Relaxed crystal structures

TlCu2Br3 (Cmcm), relaxed in HSEsol:
{"group": "Cmcm", "cell": {"a": 9.682, "b": 12.581, "c": 5.21}, "sites": [["Tl", "4c", 0, 0.2123, 0.25], ["Cu", "8e", 0.3242, 0, 0], ["Br", "4c", 0, 0.6095, 0.25], ["Br", "8g", 0.2066, 0.8679, 0.25]]}

Tl2SnBr6 (Fm-3m), relaxed in HSEsol:
{"group": "Fm-3m", "cell": {"a": 10.397}, "sites": [["Tl", "8c", 0.25, 0.25, 0.25], ["Sn", "4a", 0, 0, 0], ["Br", "24e", 0.2485, 0, 0]]}

CsTlSnBr6 (F-43m), relaxed in HSEsol:
{"group": "F-43m", "cell": {"a": 10.605}, "sites": [["Tl", "4c", 0.25, 0.25, 0.25], ["Cs", "4d", 0.75, 0.75, 0.75], ["Sn", "4a", 0, 0, 0], ["Br", "24f", 0.2444, 0, 0]]}

CsTlAu2Br6 (I-4m2), relaxed in HSEsol:
{"group": "I-4m2", "cell": {"a": 7.623, "c": 11.224}, "sites": [["Tl", "2c", 0, 0.5, 0.25], ["Cs", "2d", 0, 0.5, 0.75], ["Au", "2a", 0, 0, 0], ["Au", "2b", 0, 0, 0.5], ["Br", "8g", 0.2271, 0.2271, 0], ["Br", "4e", 0, 0, 0.2845]]}

FrTlGeBr6 (F-43m), relaxed in HSEsol:
{"group": "F-43m", "cell": {"a": 10.503}, "sites": [["Tl", "4c", 0.25, 0.25, 0.25], ["Fr", "4d", 0.75, 0.75, 0.75], ["Ge", "4a", 0, 0, 0], ["Br", "24f", 0.2348, 0, 0]]}

CsTlPbBr6 (F-43m), relaxed in r2SCAN:
{"group": "F-43m", "cell": {"a": 10.86}, "sites": [["Tl", "4c", 0.25, 0.25, 0.25], ["Cs", "4d", 0.75, 0.75, 0.75], ["Pb", "4a", 0, 0, 0], ["Br", "24f", 0.25, 0, 0]]}

CsTlSnBr6 (P42/mmc), relaxed in HSEsol:
{"group": "P4_2/mmc", "cell": {"a": 7.507, "c": 10.569}, "sites": [["Tl", "2e", 0, 0, 0.25], ["Cs", "2f", 0.5, 0.5, 0.25], ["Sn", "2c", 0, 0.5, 0], ["Br", "4i", 0, 0.5, 0.2451], ["Br", "8q", 0.24, 0.2513, 0]]}

CsTlCd2Br6 (Fm-3m), relaxed in HSEsol:
{"group": "Fm-3m", "cell": {"a": 10.868}, "sites": [["Tl", "4a", 0, 0, 0], ["Cs", "4b", 0.5, 0.5, 0.5], ["Cd", "8c", 0.25, 0.25, 0.25], ["Br", "24d", 0, 0.25, 0.25]]}

CsCdBr3 (Pm-3m), relaxed in HSEsol:
{"group": "Pm-3m", "cell": {"a": 5.47}, "sites": [["Cs", "1a", 0, 0, 0], ["Cd", "1b", 0.5, 0.5, 0.5], ["Br", "3c", 0, 0.5, 0.5]]}

FrTlSnBr6 (F-43m), relaxed in HSEsol:
{"group": "F-43m", "cell": {"a": 10.675}, "sites": [["Tl", "4c", 0.25, 0.25, 0.25], ["Fr", "4d", 0.75, 0.75, 0.75], ["Sn", "4a", 0, 0, 0], ["Br", "24f", 0.243, 0, 0]]}

Tl2ZrBr6 (Fm-3m), relaxed in HSEsol:
{"group": "Fm-3m", "cell": {"a": 10.435}, "sites": [["Tl", "8c", 0.25, 0.25, 0.25], ["Zr", "4a", 0, 0, 0], ["Br", "24e", 0.249, 0, 0]]}

CsTlGe2Br6 (Fm-3m), relaxed in HSEsol:
{"group": "Fm-3m", "cell": {"a": 10.882}, "sites": [["Tl", "4a", 0, 0, 0], ["Cs", "4b", 0.5, 0.5, 0.5], ["Ge", "8c", 0.25, 0.25, 0.25], ["Br", "24d", 0, 0.25, 0.25]]}

CsTlGe2Br6 (R3m), relaxed in HSEsol:
{"group": "R3m", "cell": {"a": 7.679, "c": 20.373}, "sites": [["Tl", "3a", 0, 0, 0.026], ["Cs", "3a", 0, 0, 0.4941], ["Ge", "3a", 0, 0, 0.2483], ["Ge", "3a", 0, 0, 0.7413], ["Br", "9b", 0.4946, 0.5054, -0.0211], ["Br", "9b", 0.4965, 0.5035, 0.4739]]}
